Relaxed structures: Fm-3m LiBr(110) on Pm-3m CsBr(110)

4 cells of LiBr(110) on 3 of CsBr(110), with [1-10] along [1-11]; the film is strained by −3.9% and −3.9% in the plane and +2.8% along its normal. The learned potential PET-MAD placed the film on the substrate, for up to three pairs of terminations. DFT then relaxed up to 6 Å on each side of the interface, with the rest of the substrate held and the rest of the film rigid, and the same atoms of each slab alone.

The interface (58 Br, 18 Cs and 40 Li atoms), relaxed in r2SCAN+rVV10:
116
Lattice="4.2709 6.04 0 -8.5418 6.04 0 0 0 50.4" pbc="T T F"
Cs -4.271 3.019 7.119
Cs 0 3.019 7.119
Br -6.407 6.035 7.106
Br -2.136 6.035 7.106
Br 2.135 6.035 7.106
Cs -4.271 9.059 7.119
Br -2.144 3.018 10.123
Br 2.127 3.018 10.123
Cs -8.531 6.049 10.129
Cs -4.26 6.049 10.129
Cs 0.011 6.049 10.129
Br -2.144 9.058 10.123
Cs -4.271 3.02 13.159
Cs 0 3.02 13.159
Br -6.406 6.04 13.159
Br -2.135 6.04 13.159
Br 2.135 6.04 13.159
Cs -4.271 9.06 13.159
Cs 0 0 16.179
Br -2.135 3.02 16.179
Br 2.135 3.02 16.179
Cs -4.271 6.04 16.179
Cs 0 6.04 16.179
Br -2.135 9.06 16.179
Br -2.122 6.028 19.139
Cs -4.258 3.013 19.172
Cs -0.01 3.034 19.226
Br -6.43 6.088 19.235
Cs -4.248 9.03 19.209
Br 2.177 5.981 19.253
Br -2.115 8.955 22.04
Br -2.135 3.104 22.093
Cs -4.294 5.966 22.195
Cs 0.058 6.082 22.216
Cs -8.513 6.022 22.261
Br -6.361 9.029 22.681
Li -6.316 9.012 25.248
Br -6.325 4.584 25.42
Br 2.29 7.356 25.42
Br -0.048 4.512 25.481
Br -4.008 7.446 25.469
Li -4.142 2.961 25.704
Li -8.421 5.966 26.033
Li -2.032 5.976 25.991
Li -0.971 2.919 27.33
Li 1.167 5.917 27.327
Li -5.213 6.031 27.318
Li -3.071 9.027 27.322
Br -3.128 4.414 27.548
Br -0.916 7.537 27.538
Br -7.321 7.565 27.48
Br -5.266 10.42 27.481
Br -2.008 1.428 29.445
Br -6.311 4.476 29.446
Br 0.102 4.471 29.46
Li -8.43 5.972 29.503
Li -2.022 5.973 29.55
Br -4.146 7.472 29.458
Li -6.293 8.99 29.536
Li -4.162 2.952 29.562
Li -0.956 2.952 31.438
Br -3.092 4.462 31.438
Li -5.227 5.972 31.438
Li 1.179 5.972 31.438
Br -7.363 7.482 31.438
Br -0.956 7.482 31.438
Li -3.092 8.992 31.438
Br -5.227 10.502 31.438
Br -2.024 1.442 33.415
Li -4.16 2.952 33.415
Br -6.295 4.462 33.415
Br 0.111 4.462 33.415
Li -8.43 5.972 33.415
Li -2.024 5.972 33.415
Br -4.159 7.482 33.415
Li -6.295 8.992 33.415
Li -0.956 2.952 35.393
Br -3.092 4.462 35.393
Li -5.227 5.972 35.393
Li 1.179 5.972 35.393
Br -7.363 7.482 35.393
Br -0.956 7.482 35.393
Li -3.092 8.992 35.393
Br -5.227 10.502 35.393
Br -2.024 1.442 37.37
Li -4.16 2.952 37.37
Br -6.295 4.462 37.37
Br 0.111 4.462 37.37
Li -8.43 5.972 37.37
Li -2.024 5.972 37.37
Br -4.159 7.482 37.37
Li -6.295 8.992 37.37
Li -0.956 2.959 39.254
Br -3.092 4.463 39.339
Li -5.227 5.979 39.254
Li 1.179 5.979 39.254
Br -7.363 7.483 39.339
Br -0.957 7.483 39.339
Li -3.092 8.999 39.254
Br -5.228 10.503 39.339
Br -2.021 1.448 41.239
Br -6.292 4.468 41.239
Br 0.115 4.468 41.239
Br -4.156 7.488 41.239
Li -4.153 2.966 41.469
Li -8.424 5.986 41.469
Li -2.018 5.986 41.469
Li -6.289 9.005 41.469
Li -0.947 2.956 42.941
Li -5.218 5.976 42.941
Li 1.188 5.976 42.941
Li -3.083 8.996 42.941
Br -3.079 4.464 43.323
Br -7.349 7.484 43.323
Br -0.943 7.484 43.323
Br -5.214 10.504 43.323

The strained slab of Fm-3m LiBr(110) alone (40 Br and 40 Li atoms), relaxed in r2SCAN+rVV10:
80
Lattice="4.2709 6.04 0 -8.5418 6.04 0 0 0 32" pbc="T T F"
Br -2.021 1.434 7.08
Br -6.292 4.454 7.08
Br 0.115 4.454 7.08
Br -4.156 7.474 7.08
Li -4.157 2.948 7.462
Li -8.428 5.968 7.462
Li -2.022 5.968 7.462
Li -6.293 8.988 7.462
Li -0.955 2.947 8.936
Li -5.226 5.967 8.936
Li 1.181 5.967 8.936
Li -3.09 8.987 8.936
Br -3.089 4.456 9.165
Br -7.36 7.476 9.165
Br -0.953 7.476 9.165
Br -5.224 10.496 9.165
Br -2.024 1.434 11.067
Li -4.159 2.948 11.148
Br -6.295 4.454 11.067
Br 0.111 4.454 11.067
Li -8.43 5.968 11.148
Li -2.024 5.968 11.148
Br -4.16 7.474 11.067
Li -6.295 8.988 11.148
Li -0.958 2.944 13.034
Br -3.093 4.454 13.034
Li -5.229 5.964 13.034
Li 1.178 5.964 13.034
Br -7.364 7.474 13.034
Br -0.958 7.474 13.034
Li -3.093 8.984 13.034
Br -5.229 10.494 13.034
Br -2.025 1.434 15.012
Li -4.161 2.944 15.012
Br -6.296 4.454 15.012
Br 0.11 4.454 15.012
Li -8.432 5.964 15.012
Li -2.025 5.964 15.012
Br -4.161 7.474 15.012
Li -6.296 8.984 15.012
Li -0.958 2.944 16.99
Br -3.093 4.454 16.99
Li -5.229 5.964 16.99
Li 1.178 5.964 16.99
Br -7.364 7.474 16.99
Br -0.958 7.474 16.99
Li -3.093 8.984 16.99
Br -5.229 10.494 16.99
Br -2.025 1.434 18.967
Li -4.161 2.944 18.967
Br -6.296 4.454 18.967
Br 0.11 4.454 18.967
Li -8.432 5.964 18.967
Li -2.025 5.964 18.967
Br -4.161 7.474 18.967
Li -6.296 8.984 18.967
Li -0.958 2.951 20.851
Br -3.093 4.455 20.936
Li -5.229 5.971 20.851
Li 1.178 5.971 20.851
Br -7.364 7.475 20.936
Br -0.958 7.475 20.936
Li -3.093 8.991 20.851
Br -5.229 10.495 20.936
Br -2.022 1.44 22.836
Br -6.293 4.46 22.836
Br 0.114 4.46 22.836
Br -4.157 7.48 22.836
Li -4.154 2.957 23.066
Li -8.425 5.977 23.066
Li -2.019 5.977 23.066
Li -6.29 8.997 23.066
Li -0.948 2.948 24.538
Li -5.219 5.968 24.538
Li 1.187 5.968 24.538
Li -3.084 8.988 24.538
Br -3.08 4.456 24.921
Br -7.351 7.476 24.921
Br -0.944 7.476 24.921
Br -5.215 10.496 24.921
